Relaxed structures: P4/nmm ZrSiSe(001) on P42/mnm MoO2(100)

6 cells of ZrSiSe(001) on 6 of MoO2(100), with [1-20] along [001]; the film is strained by +3.9% and −1.8% in the plane and −1.3% along its normal. The learned potential PET-MAD placed the film on the substrate, for up to three pairs of terminations. DFT then relaxed up to 6 Å on each side of the interface, with the rest of the substrate held and the rest of the film rigid, and the same atoms of each slab alone.

The interface (30 Mo, 60 O, 24 Se, 24 Si and 24 Zr atoms), relaxed in r2SCAN+rVV10:
162
Lattice="-8.1171 0 0 -2.7057 -9.8239 0 0 0 43.2" pbc="T T F"
O -9.476 -9.652 6.502
O -6.77 -9.652 6.502
O -4.064 -9.652 6.502
O -6.77 -4.74 6.502
O -4.064 -4.74 6.502
O -1.359 -4.74 6.502
Mo -8.121 -9.805 7.843
Mo -5.415 -9.805 7.843
Mo -2.71 -9.805 7.843
Mo -8.121 -4.893 7.843
Mo -5.415 -4.893 7.843
Mo -2.71 -4.893 7.843
O -9.471 -6.048 8.715
O -6.766 -6.048 8.715
O -4.06 -6.048 8.715
O -6.766 -1.136 8.715
O -4.06 -1.136 8.715
O -1.354 -1.136 8.715
O -8.117 -8.427 9.086
O -5.411 -8.427 9.086
O -2.705 -8.427 9.086
O -8.117 -3.515 9.086
O -5.411 -3.515 9.086
O -2.705 -3.515 9.086
Mo -9.471 -7.381 10.259
Mo -6.765 -7.381 10.259
Mo -4.06 -7.381 10.259
Mo -6.765 -2.469 10.259
Mo -4.06 -2.469 10.259
Mo -1.354 -2.469 10.259
O -8.118 -6.293 11.262
O -5.412 -6.293 11.262
O -2.707 -6.293 11.262
O -8.118 -1.381 11.262
O -5.412 -1.381 11.262
O -2.707 -1.381 11.262
O -9.47 -8.756 11.584
O -6.764 -8.756 11.584
O -4.058 -8.756 11.584
O -6.764 -3.844 11.584
O -4.058 -3.844 11.584
O -1.353 -3.844 11.584
Mo -8.117 -4.912 12.675
Mo -5.411 -4.912 12.675
Mo -2.706 -4.912 12.675
Mo -5.411 0 12.675
Mo -2.706 0 12.675
Mo 0 0 12.675
O -9.471 -6.024 13.728
O -6.762 -6.023 13.73
O -4.059 -6.021 13.728
O -6.767 -1.108 13.731
O -4.058 -1.112 13.729
O -1.351 -1.109 13.73
O -8.114 -8.476 14.115
O -5.407 -8.478 14.109
O -2.711 -8.475 14.11
O -8.116 -3.567 14.109
O -5.413 -3.564 14.113
O -2.701 -3.562 14.114
Mo -9.478 -7.351 15.088
Mo -6.749 -7.348 15.095
Mo -4.065 -7.344 15.097
Mo -6.775 -2.436 15.096
Mo -4.062 -2.435 15.089
Mo -1.338 -2.434 15.096
O -8.119 -6.196 16.194
O -5.409 -6.182 16.216
O -2.709 -6.186 16.206
O -8.116 -1.277 16.225
O -5.416 -1.275 16.196
O -2.7 -1.275 16.201
O -9.476 -8.52 16.765
O -6.756 -8.531 16.784
O -4.05 -8.516 16.776
O -6.762 -3.616 16.785
O -4.067 -3.596 16.772
O -1.359 -3.618 16.767
Mo -8.122 -9.807 17.465
Mo -5.393 -9.808 17.477
Mo -2.705 -9.782 17.491
Mo -8.112 -4.905 17.458
Mo -5.406 -4.881 17.498
Mo -2.727 -4.875 17.468
O -6.78 -5.338 18.794
O -9.473 -5.243 18.777
O -4.05 -5.171 18.848
O -4.054 -0.441 18.767
O -6.739 -0.29 18.821
O -1.363 -0.274 18.842
Se -4.195 -7.242 21.543
Se -2.84 -2.328 21.54
Se -7.372 -8.844 21.569
Se -9.151 -5.601 21.64
Se -6.01 -3.927 21.572
Se -7.811 -0.69 21.622
Zr -3.524 -4.773 22.649
Zr -4.877 -9.688 22.65
Zr -9.839 -8.05 22.673
Zr -6.679 -6.404 22.659
Zr -8.486 -3.134 22.675
Zr -5.328 -1.492 22.659
Si -8.934 -9.684 24.801
Si -3.306 -8.866 24.813
Si -5.778 -8.046 24.793
Si -8.255 -7.227 24.816
Si -2.627 -6.407 24.798
Si -5.1 -5.589 24.808
Si -7.579 -4.773 24.802
Si -1.953 -3.954 24.813
Si -4.425 -3.134 24.793
Si -6.903 -2.314 24.817
Si -1.274 -1.495 24.799
Si -3.748 -0.677 24.808
Zr -7.358 -8.864 26.958
Zr -4.201 -7.227 26.958
Zr -9.162 -5.589 26.958
Zr -6.005 -3.952 26.958
Zr -2.848 -2.315 26.958
Zr -7.809 -0.677 26.958
Se -4.878 -9.683 27.967
Se -9.838 -8.046 27.967
Se -6.681 -6.408 27.967
Se -3.525 -4.771 27.967
Se -8.485 -3.134 27.967
Se -5.329 -1.496 27.967
Se -7.359 -8.865 30.08
Se -4.202 -7.227 30.08
Se -9.163 -5.59 30.08
Se -6.006 -3.953 30.08
Se -2.85 -2.316 30.08
Se -7.81 -0.678 30.08
Zr -4.878 -9.684 31.088
Zr -9.839 -8.047 31.088
Zr -6.682 -6.41 31.088
Zr -3.525 -4.772 31.088
Zr -8.486 -3.135 31.088
Zr -5.329 -1.498 31.088
Si -8.937 -9.684 33.224
Si -3.301 -8.864 33.245
Si -5.78 -8.046 33.224
Si -8.261 -7.226 33.245
Si -2.623 -6.409 33.224
Si -5.105 -5.589 33.245
Si -7.584 -4.772 33.224
Si -1.948 -3.952 33.245
Si -4.427 -3.134 33.224
Si -6.909 -2.314 33.245
Si -1.27 -1.497 33.224
Si -3.752 -0.677 33.245
Zr -7.356 -8.862 35.374
Zr -4.199 -7.225 35.374
Zr -9.16 -5.588 35.374
Zr -6.003 -3.95 35.374
Zr -2.846 -2.313 35.374
Zr -7.807 -0.676 35.374
Se -4.876 -9.68 36.481
Se -9.836 -8.043 36.481
Se -6.68 -6.406 36.481
Se -3.523 -4.768 36.481
Se -8.484 -3.131 36.481
Se -5.327 -1.494 36.481

The strained slab of P4/nmm ZrSiSe(001) alone (24 Se, 24 Si and 24 Zr atoms), relaxed in r2SCAN+rVV10:
72
Lattice="-8.1171 0 0 -2.7057 -9.8239 0 0 0 28" pbc="T T F"
Se -7.368 -8.842 6.539
Se -4.211 -7.204 6.539
Se -9.172 -5.567 6.54
Se -6.015 -3.929 6.539
Se -2.859 -2.293 6.539
Se -7.819 -0.655 6.539
Zr -4.887 -9.66 7.649
Zr -9.848 -8.023 7.65
Zr -6.691 -6.385 7.649
Zr -3.535 -4.748 7.65
Zr -8.495 -3.111 7.649
Zr -5.338 -1.473 7.65
Si -8.947 -9.661 9.781
Si -3.311 -8.843 9.8
Si -5.79 -8.024 9.781
Si -8.271 -7.206 9.8
Si -2.633 -6.386 9.782
Si -5.115 -5.569 9.801
Si -7.594 -4.749 9.781
Si -1.958 -3.931 9.8
Si -4.437 -3.112 9.781
Si -6.919 -2.295 9.801
Si -1.28 -1.475 9.781
Si -3.761 -0.657 9.8
Zr -7.367 -8.844 11.938
Zr -4.211 -7.207 11.938
Zr -9.171 -5.569 11.938
Zr -6.014 -3.932 11.938
Zr -2.858 -2.295 11.938
Zr -7.818 -0.657 11.938
Se -4.887 -9.663 12.947
Se -9.848 -8.026 12.947
Se -6.691 -6.388 12.947
Se -3.534 -4.751 12.947
Se -8.495 -3.114 12.947
Se -5.338 -1.476 12.947
Se -7.369 -8.845 15.059
Se -4.212 -7.207 15.059
Se -9.172 -5.57 15.059
Se -6.016 -3.933 15.059
Se -2.859 -2.296 15.059
Se -7.82 -0.658 15.059
Zr -4.888 -9.664 16.068
Zr -9.848 -8.027 16.068
Zr -6.692 -6.389 16.068
Zr -3.535 -4.752 16.068
Zr -8.495 -3.115 16.068
Zr -5.339 -1.477 16.068
Si -8.946 -9.664 18.204
Si -3.311 -8.844 18.225
Si -5.79 -8.026 18.204
Si -8.271 -7.207 18.225
Si -2.633 -6.389 18.204
Si -5.114 -5.569 18.225
Si -7.593 -4.752 18.204
Si -1.958 -3.932 18.225
Si -4.437 -3.114 18.204
Si -6.918 -2.295 18.225
Si -1.28 -1.477 18.204
Si -3.762 -0.657 18.225
Zr -7.366 -8.842 20.354
Zr -4.209 -7.205 20.354
Zr -9.169 -5.568 20.354
Zr -6.013 -3.93 20.354
Zr -2.856 -2.293 20.354
Zr -7.816 -0.656 20.354
Se -4.886 -9.66 21.461
Se -9.846 -8.023 21.461
Se -6.689 -6.386 21.461
Se -3.533 -4.748 21.461
Se -8.493 -3.111 21.461
Se -5.336 -1.474 21.461
